Relaxed structures from a DFT study of interstitial H near the interface of SiO2 on the polar faces of 4H-SiC

They can include metastable forms and reference structures, such as a clean host or a free molecule. Learned potentials proposed many of the starting structures, and made any amorphous part.

A periodic cell (C91H9O63Si120, net moment 1 μB), relaxed in r2SCAN:
283
Lattice="11.0972 0 0 -0.4268 11.089 0 -0.8096 0.6209 25.9901" pbc="T T T"
C 4.057 4.628 0.488
C 4.929 1.627 0.636
C 3.168 7.622 0.614
C 10.847 0.107 0.744
C 7.957 1.039 0.727
C 1.887 2.378 0.746
C 0.973 5.294 0.72
C 6.158 6.855 0.686
C 8.275 9.022 0.689
C 2.313 10.556 0.744
C 10.011 3.05 0.762
C 7.029 3.886 0.764
C 9.18 6.059 0.803
C 0.181 8.283 0.788
C 5.3 9.81 0.773
Si 3.625 2.892 1.23
Si 2.756 5.849 1.166
Si 6.589 2.173 1.343
Si 5.734 5.123 1.291
Si 7.852 7.316 1.345
Si 4.877 8.079 1.329
Si 1.892 8.815 1.333
Si 7.031 10.315 1.269
Si 1.454 0.659 1.373
Si 0.604 3.569 1.377
Si 8.733 4.311 1.379
Si -0.228 6.58 1.427
Si 9.981 9.495 1.369
Si 4.03 11.038 1.355
Si 9.634 1.362 1.486
C 2.75 5.835 3.115
C 1.466 0.66 3.25
C 6.589 2.144 3.225
C 3.615 2.892 3.156
C 5.725 5.105 3.187
C 7.873 7.312 3.225
C 4.875 8.067 3.208
C 1.903 8.797 3.22
C 9.997 9.518 3.249
C 7.032 10.302 3.183
C 4.032 11.031 3.231
C 9.598 1.384 3.318
C 0.614 3.603 3.251
C 8.733 4.348 3.251
C -0.226 6.567 3.276
Si 3.18 1.171 3.849
Si 5.306 3.379 3.831
Si 2.334 4.119 3.815
Si 7.435 5.586 3.847
Si 4.446 6.335 3.813
Si 1.494 7.062 3.843
Si 6.587 8.564 3.828
Si 6.17 0.42 3.853
Si 0.207 1.888 3.906
Si 8.294 2.622 3.883
Si 10.444 4.837 3.882
Si 9.579 7.798 3.878
Si 3.604 9.3 3.857
Si 0.617 10.019 3.871
Si 8.721 10.748 3.889
C 6.166 0.407 5.747
C 5.309 3.37 5.736
C 2.34 4.114 5.727
C 7.439 5.586 5.739
C 4.45 6.332 5.721
C 1.489 7.063 5.739
C 6.587 8.554 5.73
C 3.181 1.161 5.754
C 0.197 1.887 5.785
C 8.294 2.622 5.764
C 10.439 4.84 5.763
C 9.581 7.798 5.763
C 3.604 9.292 5.752
C 0.618 10.019 5.768
C 8.721 10.745 5.772
Si 1.478 0.659 6.397
Si 9.576 1.386 6.381
Si 6.583 2.128 6.373
Si 3.609 2.882 6.379
Si 0.637 3.619 6.375
Si 8.724 4.352 6.366
Si 5.727 5.101 6.354
Si 2.758 5.834 6.375
Si -0.219 6.569 6.366
Si 7.861 7.318 6.357
Si 4.882 8.057 6.365
Si 1.905 8.789 6.382
Si 10.007 9.523 6.392
Si 7.012 10.269 6.389
Si 4.034 11.015 6.383
C 8.729 4.354 8.249
C 5.726 5.108 8.243
C -0.214 6.579 8.247
C 7.862 7.328 8.238
C 1.478 0.667 8.291
C 9.576 1.389 8.258
C 6.58 2.124 8.26
C 3.612 2.882 8.284
C 0.642 3.624 8.258
C 2.758 5.838 8.278
C 4.885 8.061 8.264
C 1.906 8.794 8.279
C 10.01 9.533 8.281
C 7.013 10.276 8.285
C 4.033 11.017 8.286
Si 6.993 3.856 8.839
Si 9.161 6.11 8.829
Si 7.873 0.915 8.913
Si 4.881 1.649 8.936
Si 1.909 2.397 8.922
Si 10.036 3.105 8.852
Si 4.034 4.606 8.915
Si 1.051 5.343 8.907
Si 6.163 6.828 8.887
Si 3.188 7.563 8.912
Si 0.197 8.3 8.9
Si 8.296 9.043 8.901
Si 5.308 9.781 8.918
Si 2.33 10.521 8.915
Si -0.664 11.263 8.908
C 10.048 3.098 10.718
C 6.987 3.852 10.696
C 9.161 6.119 10.683
C 7.879 0.925 10.832
C 1.909 2.41 10.836
C 4.038 4.611 10.826
C 1.051 5.343 10.824
C 6.167 6.83 10.791
C 3.192 7.57 10.824
C 0.194 8.297 10.794
C 8.296 9.047 10.8
C 5.309 9.785 10.83
C 2.326 10.527 10.812
C -0.666 11.274 10.805
C 4.882 1.65 10.869
Si 8.732 4.357 11.118
Si 1.47 0.679 11.42
Si 5.771 5.092 11.396
Si -0.26 6.563 11.401
Si 7.884 7.301 11.394
Si 1.896 8.8 11.418
Si 10.013 9.542 11.4
Si 7.022 10.28 11.44
Si 9.591 1.428 11.456
Si 6.605 2.169 11.452
Si 3.606 2.901 11.497
Si 0.6 3.619 11.459
Si 2.764 5.845 11.45
Si 4.902 8.059 11.462
Si 4.022 11.001 11.477
C 8.738 4.339 12.847
C 1.476 0.677 13.292
C 5.814 5.081 13.286
C -0.286 6.535 13.307
C 7.901 7.273 13.298
C 1.878 8.795 13.301
C 10.016 9.559 13.279
C 7.023 10.279 13.337
C 9.584 1.454 13.443
C 6.619 2.179 13.393
C 0.563 3.622 13.423
C 2.782 5.858 13.363
C 4.917 8.054 13.416
C 4.022 10.983 13.412
C 3.585 2.919 13.473
Si 7.634 5.443 13.819
Si 8.355 2.876 13.903
Si 10.199 4.797 13.87
Si 4.55 6.298 13.925
Si 1.418 7.07 13.898
Si 9.596 7.814 13.853
Si 0.617 10.04 13.892
Si 8.73 10.782 13.936
Si 6.176 0.43 13.957
Si 3.166 1.149 13.972
Si 0.217 1.876 14.007
Si 5.35 3.414 13.967
Si 2.249 4.191 14.026
Si 6.661 8.526 13.968
Si 3.558 9.219 14.026
C 8.721 4.408 15.171
H 1.262 7.143 15.347
O 9.539 7.947 15.495
O 6.08 0.439 15.586
O 2.96 1.033 15.619
O 5.515 3.627 15.616
O 4.763 6.162 15.572
O 6.984 8.572 15.613
O 0.674 10.201 15.55
O 8.739 10.527 15.58
O 0.404 1.653 15.703
O 2.008 4.472 15.656
O 3.326 8.96 15.657
Si 8.486 9.011 16.128
Si 1.53 0.538 16.216
H 8.701 4.457 16.258
Si 5.183 4.917 16.529
Si 6.305 0.747 17.126
Si 2.41 5.153 17.059
O 2.433 6.762 17.117
Si 3.078 8.258 17.1
O 7.65 1.671 17.257
H -0.523 1.865 17.297
O 3.874 4.579 17.437
O 5.043 1.57 17.746
O 6.249 5.288 17.692
O 8.749 8.983 17.707
O 1.618 0.426 17.836
O 4.539 8.182 17.781
O 6.083 10.419 17.889
O 2.094 9.115 18.069
O 10.207 1.863 18.209
O 1.485 4.577 18.283
Si 8.598 2.192 18.432
O 8.581 3.801 18.578
Si 5.564 9.074 18.634
O 8.925 6.495 18.694
Si 8.375 8.011 18.931
Si 1.469 10.325 18.937
O 6.767 8.079 19.054
Si 4.6 2.239 19.15
H -0.046 2.481 19.237
O 3 2.574 19.228
Si 5.83 5.1 19.284
O 5.44 3.547 19.517
Si 8.623 5.131 19.506
Si 1.95 3.726 19.57
O 0.047 10.03 19.644
H 4.775 6.004 19.728
O 8.148 1.409 19.766
O 0.462 2.981 20.039
O 4.819 9.553 19.971
O 7.172 5.319 20.181
O 2.483 10.691 20.169
O 4.962 1.159 20.277
O 9.043 8.577 20.275
O 9.771 4.872 20.625
Si 4.039 10.765 20.673
O 2.405 4.599 20.844
Si -1.002 9.667 20.822
Si 8.633 1.111 21.284
Si -0.59 3.619 21.302
O 9.249 10.966 21.305
O 9.516 2.44 21.659
O 1.031 6.649 21.725
O -0.21 8.996 22.057
O 7.32 0.914 22.196
Si 1.661 5.226 22.164
O 4.498 10.665 22.217
O 0.446 4.131 22.415
Si 0.205 7.608 22.757
Si 5.596 11.507 23.084
O 9.975 6.766 23.183
O 2.535 5.468 23.478
O 5.205 1.566 23.822
O 1.177 7.881 24.015
O 8.864 4.441 24.057
O 4.112 3.691 24.205
O 2.615 1.577 24.345
O 9.744 2.018 24.278
O 5.068 5.991 24.284
O 3.942 8.19 24.254
O 6.677 8.239 24.261
O 2.364 10.107 24.307
O 8.699 10.373 24.306
O 6.154 10.636 24.297
O -0.008 11.24 24.311
Si 9.588 5.866 24.474
Si 3.684 5.163 24.613
Si 4.063 2.2 24.756
Si 5.321 7.509 24.816
Si 2.449 8.56 24.766
Si 7.316 9.659 24.835
Si 1.491 11.315 24.899
Si 9.625 11.62 24.88
Si 8.794 3.113 25.036
O 7.439 2.138 25.308
O -0.089 5.67 25.27
O 8.534 6.745 25.336
H 0.997 3.01 25.641
H 6.254 4.492 25.66
H -0.65 8.859 25.683
H 4.456 10.442 25.671

A periodic cell (C91H9O63Si120, net moment 1 μB), relaxed in r2SCAN:
283
Lattice="11.0972 0 0 -0.4268 11.089 0 -0.8096 0.6209 25.9901" pbc="T T T"
C 4.054 4.63 0.491
C 4.92 1.631 0.64
C 3.164 7.625 0.615
C 10.841 0.109 0.743
C 7.952 1.041 0.726
C 1.882 2.38 0.747
C 0.97 5.296 0.72
C 6.154 6.858 0.687
C 8.271 9.023 0.69
C 2.307 10.558 0.746
C 10.007 3.052 0.76
C 7.025 3.887 0.764
C 9.176 6.06 0.804
C 0.177 8.285 0.789
C 5.295 9.813 0.776
Si 3.62 2.895 1.234
Si 2.754 5.851 1.168
Si 6.584 2.175 1.342
Si 5.73 5.125 1.293
Si 7.848 7.317 1.347
Si 4.874 8.08 1.331
Si 1.887 8.816 1.335
Si 7.026 10.317 1.27
Si 1.449 0.662 1.373
Si 0.6 3.57 1.377
Si 8.729 4.312 1.379
Si -0.232 6.582 1.427
Si 9.977 9.497 1.37
Si 4.024 11.04 1.357
Si 9.63 1.364 1.485
C 2.748 5.837 3.116
C 6.586 2.145 3.224
C 3.612 2.894 3.158
C 5.723 5.107 3.188
C 7.871 7.312 3.226
C 4.872 8.068 3.209
C 1.9 8.798 3.22
C 9.995 9.519 3.249
C 7.029 10.303 3.183
C 4.029 11.032 3.232
C 1.463 0.661 3.25
C 9.595 1.385 3.318
C 0.612 3.605 3.25
C 8.73 4.348 3.25
C -0.228 6.568 3.276
Si 3.177 1.172 3.85
Si 5.304 3.38 3.831
Si 2.331 4.121 3.815
Si 7.433 5.587 3.847
Si 4.443 6.336 3.813
Si 1.492 7.063 3.843
Si 6.585 8.566 3.827
Si 6.168 0.421 3.853
Si 0.204 1.89 3.904
Si 8.291 2.623 3.883
Si 10.441 4.838 3.882
Si 9.577 7.799 3.878
Si 3.602 9.301 3.858
Si 0.615 10.021 3.871
Si 8.718 10.749 3.888
C 6.165 0.407 5.747
C 5.308 3.37 5.736
C 2.338 4.115 5.727
C 7.438 5.586 5.739
C 4.449 6.332 5.721
C 1.488 7.064 5.739
C 6.586 8.554 5.73
C 3.179 1.161 5.754
C 0.196 1.887 5.784
C 8.292 2.623 5.763
C 10.438 4.84 5.762
C 9.58 7.798 5.762
C 3.603 9.292 5.753
C 0.617 10.019 5.767
C 8.72 10.745 5.771
Si 1.477 0.66 6.396
Si 9.575 1.387 6.38
Si 6.582 2.129 6.372
Si 3.608 2.883 6.379
Si 0.636 3.62 6.374
Si 8.723 4.352 6.366
Si 5.726 5.101 6.354
Si 2.757 5.835 6.374
Si -0.22 6.569 6.365
Si 7.861 7.318 6.357
Si 4.881 8.057 6.364
Si 1.904 8.789 6.382
Si 10.006 9.523 6.391
Si 7.011 10.269 6.388
Si 4.033 11.015 6.383
C 8.729 4.354 8.248
C 5.726 5.108 8.242
C -0.214 6.579 8.245
C 7.862 7.328 8.237
C 1.478 0.667 8.29
C 9.576 1.389 8.257
C 6.58 2.124 8.26
C 3.612 2.883 8.284
C 0.643 3.624 8.257
C 2.759 5.838 8.277
C 4.886 8.061 8.264
C 1.906 8.794 8.278
C 10.01 9.533 8.28
C 7.014 10.276 8.284
C 4.034 11.018 8.285
Si 10.037 3.105 8.849
Si 6.993 3.856 8.837
Si 9.162 6.111 8.827
Si 7.873 0.915 8.911
Si 4.882 1.649 8.935
Si 1.909 2.398 8.92
Si 4.034 4.606 8.914
Si 1.052 5.344 8.905
Si 6.164 6.829 8.886
Si 3.188 7.563 8.911
Si 0.197 8.3 8.898
Si 8.296 9.044 8.9
Si 5.309 9.782 8.917
Si 2.331 10.521 8.912
Si -0.664 11.263 8.906
C 10.05 3.098 10.715
C 6.988 3.852 10.694
C 9.163 6.12 10.681
C 7.88 0.924 10.829
C 1.911 2.41 10.832
C 4.04 4.61 10.827
C 1.053 5.344 10.821
C 6.169 6.83 10.79
C 3.194 7.569 10.822
C 0.196 8.297 10.793
C 8.298 9.047 10.8
C 5.312 9.785 10.83
C 2.33 10.526 10.808
C -0.664 11.274 10.803
C 4.883 1.65 10.869
Si 8.734 4.357 11.113
Si 1.476 0.677 11.413
Si 5.772 5.092 11.395
Si 2.766 5.845 11.45
Si -0.258 6.563 11.398
Si 7.885 7.301 11.392
Si 1.898 8.8 11.416
Si 10.015 9.543 11.398
Si 7.025 10.28 11.44
Si 9.592 1.427 11.451
Si 6.607 2.169 11.45
Si 3.606 2.9 11.497
Si 0.603 3.621 11.454
Si 4.904 8.059 11.461
Si 4.025 11.001 11.478
C 8.74 4.34 12.842
C 1.484 0.675 13.279
C 5.817 5.08 13.286
C -0.283 6.534 13.306
C 7.903 7.272 13.297
C 1.882 8.795 13.298
C 10.018 9.558 13.277
C 7.027 10.279 13.338
C 9.586 1.453 13.433
C 6.622 2.179 13.391
C 0.567 3.626 13.412
C 2.784 5.858 13.363
C 4.92 8.054 13.415
C 4.028 10.983 13.416
C 3.586 2.918 13.476
Si 7.638 5.441 13.816
Si 8.361 2.876 13.896
Si 10.201 4.795 13.864
Si 4.553 6.298 13.925
Si 1.421 7.071 13.895
Si 9.599 7.813 13.851
Si 0.62 10.041 13.886
Si 8.736 10.783 13.935
Si 6.182 0.432 13.959
Si 3.168 1.146 13.976
Si 0.224 1.877 13.991
Si 5.352 3.413 13.967
Si 2.249 4.191 14.027
Si 6.663 8.526 13.965
Si 3.56 9.219 14.024
C 8.724 4.405 15.166
H 1.264 7.145 15.344
O 9.539 7.943 15.495
O 0.671 10.205 15.544
O 6.101 0.453 15.59
O 2.966 1.02 15.627
O 5.514 3.624 15.616
O 4.771 6.163 15.573
O 6.983 8.569 15.613
O 8.743 10.524 15.582
O 0.42 1.664 15.654
O 2.01 4.477 15.659
O 3.33 8.958 15.655
Si 8.486 9.007 16.124
Si 1.51 0.558 16.193
H 8.71 4.446 16.252
Si 5.185 4.916 16.527
Si 6.318 0.743 17.134
Si 2.408 5.155 17.064
O 2.425 6.766 17.118
Si 3.07 8.26 17.095
O 7.685 1.638 17.288
O 3.877 4.589 17.44
O 6.262 5.272 17.688
O 8.749 8.982 17.707
O 1.531 0.428 17.828
O 5.062 1.574 17.755
O 4.523 8.183 17.792
O 6.082 10.408 17.887
H -0.532 0.982 18.075
O 2.078 9.132 18.05
O 1.491 4.591 18.299
O 10.207 1.821 18.394
Si 8.582 2.167 18.497
O 8.657 3.774 18.597
Si 5.558 9.068 18.638
O 8.931 6.488 18.692
Si 8.372 8.002 18.927
Si 1.452 10.329 18.928
O 6.762 8.07 19.048
Si 4.598 2.243 19.154
O 2.998 2.582 19.227
H -0.056 2.454 19.306
Si 5.843 5.095 19.28
O 5.437 3.549 19.524
Si 8.65 5.122 19.51
Si 1.952 3.737 19.584
O 0.021 10.055 19.639
H 4.801 6.012 19.727
O 8.027 1.424 19.818
O 4.818 9.557 19.975
O 0.479 2.998 20.082
O 7.192 5.294 20.171
O 2.474 10.693 20.151
O 4.945 1.162 20.285
O 9.037 8.573 20.271
O 9.785 4.889 20.646
Si 4.029 10.766 20.674
Si 10.074 9.672 20.825
O 2.412 4.61 20.86
Si 8.6 1.123 21.307
Si -0.582 3.63 21.326
O 9.216 10.974 21.283
O 9.51 2.445 21.645
O 1.027 6.66 21.73
O -0.222 9.006 22.052
O 7.312 0.921 22.248
Si 1.662 5.239 22.176
O 4.486 10.666 22.219
O 0.446 4.146 22.443
Si 0.198 7.619 22.759
Si 5.575 11.502 23.105
O 9.968 6.777 23.186
O 2.534 5.491 23.489
O 5.184 1.56 23.838
O 1.168 7.899 24.014
O 8.866 4.442 24.052
O 4.096 3.694 24.203
O 9.743 2.019 24.274
O 5.067 5.991 24.288
O 3.938 8.19 24.254
O 6.676 8.236 24.259
O 2.366 10.115 24.311
O 8.683 10.38 24.301
O 6.129 10.623 24.312
O -0.017 11.23 24.312
O 2.595 1.585 24.35
Si 9.585 5.869 24.474
Si 3.681 5.168 24.619
Si 4.043 2.206 24.764
Si 5.318 7.51 24.818
Si 2.447 8.566 24.768
Si 7.308 9.657 24.839
Si 1.482 11.316 24.902
Si 9.617 11.62 24.88
Si 8.791 3.115 25.035
O 7.438 2.138 25.305
O -0.09 5.676 25.268
O 8.529 6.743 25.337
H 0.995 3.013 25.642
H 6.25 4.495 25.66
H -0.653 8.861 25.683
H 4.448 10.444 25.675

A periodic cell (C91H9O63Si120, charge +1), relaxed in HSE06:
283
Lattice="11.0972 0 0 -0.4268 11.089 0 -0.8096 0.6209 25.9901" pbc="T T T"
C 4.061 4.633 0.512
C 3.169 7.623 0.639
C 7.965 1.046 0.745
C 4.939 1.631 0.658
C 0.971 5.298 0.734
C 6.157 6.862 0.714
C 8.275 9.032 0.712
C 10.853 0.114 0.778
C 1.889 2.38 0.772
C 10.016 3.05 0.801
C 7.034 3.89 0.791
C 9.185 6.067 0.815
C 0.184 8.289 0.816
C 5.308 9.816 0.79
C 2.32 10.56 0.77
Si 3.63 2.896 1.243
Si 2.753 5.85 1.181
Si 5.738 5.129 1.304
Si 4.877 8.085 1.342
Si 7.035 10.327 1.283
Si 1.462 0.661 1.393
Si 6.599 2.175 1.364
Si 0.609 3.577 1.397
Si 8.738 4.319 1.402
Si -0.225 6.584 1.446
Si 7.855 7.321 1.358
Si 1.896 8.818 1.354
Si 9.983 9.5 1.388
Si 4.037 11.042 1.371
Si 9.634 1.364 1.511
C 2.751 5.842 3.132
C 6.594 2.151 3.248
C 3.621 2.897 3.169
C 5.727 5.111 3.203
C 7.876 7.319 3.24
C 4.877 8.072 3.224
C 1.905 8.805 3.241
C 7.034 10.312 3.2
C 4.035 11.035 3.249
C 1.469 0.667 3.271
C 9.602 1.387 3.344
C 0.62 3.608 3.273
C 8.736 4.356 3.273
C -0.222 6.571 3.298
C 10 9.521 3.268
Si 5.309 3.387 3.848
Si 2.342 4.125 3.826
Si 4.448 6.341 3.827
Si 6.591 8.571 3.839
Si 6.171 0.428 3.867
Si 3.186 1.178 3.861
Si 0.211 1.894 3.927
Si 8.298 2.633 3.896
Si 10.445 4.843 3.897
Si 7.437 5.594 3.858
Si 1.498 7.071 3.855
Si 9.581 7.804 3.893
Si 3.607 9.307 3.87
Si 0.619 10.025 3.886
Si 8.725 10.75 3.905
C 5.311 3.381 5.748
C 2.343 4.125 5.738
C 7.44 5.596 5.75
C 4.452 6.344 5.731
C 6.588 8.566 5.739
C 6.168 0.416 5.759
C 3.183 1.173 5.764
C 0.2 1.897 5.801
C 8.295 2.632 5.777
C 10.442 4.849 5.776
C 1.493 7.073 5.751
C 9.583 7.807 5.775
C 3.606 9.304 5.764
C 0.62 10.029 5.78
C 8.722 10.754 5.785
Si 1.481 0.668 6.404
Si 9.577 1.395 6.386
Si 6.583 2.138 6.377
Si 3.612 2.893 6.387
Si 0.64 3.629 6.381
Si 8.726 4.362 6.373
Si 5.727 5.112 6.36
Si 2.762 5.844 6.382
Si -0.217 6.579 6.37
Si 7.863 7.328 6.361
Si 4.883 8.067 6.37
Si 1.907 8.798 6.39
Si 10.009 9.531 6.399
Si 7.013 10.277 6.396
Si 4.035 11.026 6.391
C 5.723 5.114 8.245
C -0.214 6.584 8.248
C 7.859 7.335 8.239
C 1.477 0.672 8.297
C 9.574 1.392 8.261
C 6.578 2.128 8.262
C 3.611 2.887 8.289
C 0.643 3.63 8.262
C 8.728 4.359 8.253
C 2.757 5.843 8.282
C 4.884 8.066 8.268
C 1.905 8.799 8.284
C 10.009 9.537 8.286
C 7.011 10.281 8.29
C 4.031 11.023 8.291
Si 10.037 3.108 8.844
Si 6.988 3.86 8.832
Si 9.16 6.118 8.822
Si 7.87 0.919 8.911
Si 4.88 1.654 8.937
Si 1.908 2.402 8.922
Si 4.032 4.61 8.915
Si 1.051 5.349 8.907
Si 6.161 6.834 8.886
Si 3.187 7.568 8.914
Si 0.196 8.302 8.899
Si 8.293 9.047 8.9
Si 5.305 9.786 8.92
Si 2.329 10.525 8.915
Si -0.666 11.268 8.905
C 10.048 3.096 10.709
C 6.979 3.85 10.685
C 9.159 6.124 10.672
C 7.871 0.924 10.825
C 1.904 2.411 10.835
C 4.034 4.611 10.824
C 1.049 5.345 10.821
C 6.162 6.833 10.785
C 3.19 7.57 10.822
C 0.19 8.297 10.791
C 8.291 9.047 10.797
C 5.303 9.787 10.828
C 2.321 10.528 10.812
C -0.672 11.276 10.803
C 4.875 1.653 10.869
Si 8.727 4.358 11.086
Si 1.466 0.678 11.404
Si 9.578 1.427 11.436
Si 6.6 2.168 11.444
Si 0.599 3.626 11.442
Si 5.768 5.096 11.384
Si 2.762 5.846 11.449
Si -0.263 6.563 11.392
Si 7.878 7.301 11.383
Si 1.893 8.799 11.413
Si 10.008 9.541 11.388
Si 7.015 10.281 11.434
Si 3.6 2.905 11.494
Si 4.898 8.062 11.46
Si 4.018 11.002 11.477
C 8.734 4.341 12.812
C 1.465 0.681 13.288
C 5.813 5.084 13.267
C -0.289 6.532 13.296
C 7.896 7.271 13.282
C 1.875 8.796 13.291
C 10.01 9.557 13.263
C 7.014 10.281 13.326
C 9.566 1.452 13.431
C 6.615 2.18 13.38
C 0.558 3.63 13.414
C 2.78 5.861 13.358
C 4.915 8.057 13.408
C 4.011 10.984 13.408
C 3.579 2.925 13.465
Si 10.182 4.801 13.841
Si 7.631 5.44 13.785
Si 9.59 7.811 13.843
Si 0.198 1.883 13.918
Si 8.341 2.89 13.868
Si 4.553 6.3 13.92
Si 1.416 7.07 13.892
Si 0.61 10.031 13.872
Si 8.72 10.768 13.922
Si 6.167 0.432 13.959
Si 3.162 1.156 13.956
Si 5.348 3.42 13.96
Si 2.248 4.201 14.035
Si 6.66 8.527 13.959
Si 3.553 9.215 14.029
C 8.714 4.41 15.13
H 1.257 7.143 15.339
O 9.54 7.947 15.475
O 0.668 10.188 15.531
O 6.065 0.444 15.578
O 2.928 1.05 15.6
O 5.519 3.634 15.592
O 4.789 6.163 15.551
O 6.993 8.572 15.59
O 8.745 10.519 15.559
O 0.392 1.618 15.708
O 1.984 4.474 15.655
O 3.313 8.955 15.652
Si 8.489 9.005 16.122
Si 1.58 0.46 16.246
H 8.694 4.457 16.215
H -0.327 1.776 16.425
Si 5.186 4.918 16.518
Si 6.249 0.748 17.133
Si 2.402 5.139 17.08
O 2.439 6.752 17.084
Si 3.078 8.244 17.103
O 7.545 1.717 17.276
O 3.876 4.572 17.4
O 4.951 1.518 17.732
O 6.262 5.277 17.664
O 8.755 8.962 17.691
O 10.101 1.78 17.797
O 4.532 8.193 17.784
O 1.196 11.48 17.846
O 6.065 10.415 17.869
O 2.08 9.1 18.057
O 1.501 4.582 18.305
H -0.297 1.981 18.437
Si 8.607 2.2 18.37
O 8.669 3.803 18.535
Si 5.57 9.072 18.637
O 8.944 6.494 18.711
Si 8.385 8.002 18.933
O 6.776 8.078 19.033
Si 1.48 10.288 18.97
Si 4.564 2.232 19.139
O 2.99 2.6 19.245
Si 5.861 5.06 19.26
O 5.473 3.505 19.448
Si 8.674 5.107 19.508
Si 1.897 3.717 19.629
O 8.27 1.421 19.735
H 4.805 5.958 19.717
O 0.056 10.021 19.664
O 4.849 9.551 19.982
O 0.504 3.002 20.11
O 7.201 5.266 20.148
O 2.506 10.649 20.177
O 4.954 1.154 20.261
O 9.037 8.6 20.267
O 9.787 4.856 20.64
Si 4.062 10.762 20.676
Si 10.091 9.67 20.84
O 2.438 4.642 20.857
Si 8.689 1.15 21.279
Si -0.51 3.597 21.272
O 9.265 10.97 21.329
O 9.551 2.457 21.706
O 1.058 6.674 21.759
O -0.225 8.988 22.073
O 7.344 0.943 22.164
Si 1.673 5.232 22.172
O 4.531 10.685 22.217
O 0.443 4.178 22.451
Si 0.209 7.609 22.775
Si 5.635 11.536 23.064
O 9.983 6.769 23.22
O 2.547 5.477 23.501
O 5.234 1.576 23.831
O 1.164 7.898 24.048
O 8.839 4.454 24.122
O 4.132 3.698 24.243
O 9.745 2.025 24.326
O 5.078 5.998 24.323
O 3.939 8.19 24.286
O 6.676 8.253 24.302
O 2.37 10.11 24.344
O 6.191 10.663 24.284
O 0.004 11.263 24.347
O 2.642 1.577 24.378
O 8.724 10.37 24.357
Si 9.591 5.87 24.498
Si 3.689 5.17 24.621
Si 4.091 2.202 24.764
Si 5.32 7.518 24.839
Si 2.444 8.561 24.783
Si 7.323 9.675 24.85
Si 1.503 11.324 24.92
Si 9.636 11.629 24.908
Si 8.796 3.118 25.071
O -0.096 5.667 25.312
O 7.444 2.144 25.359
O 8.552 6.758 25.372
H 0.997 3.008 25.668
H 6.255 4.497 25.687
H -0.646 8.866 25.712
H 4.468 10.447 25.687
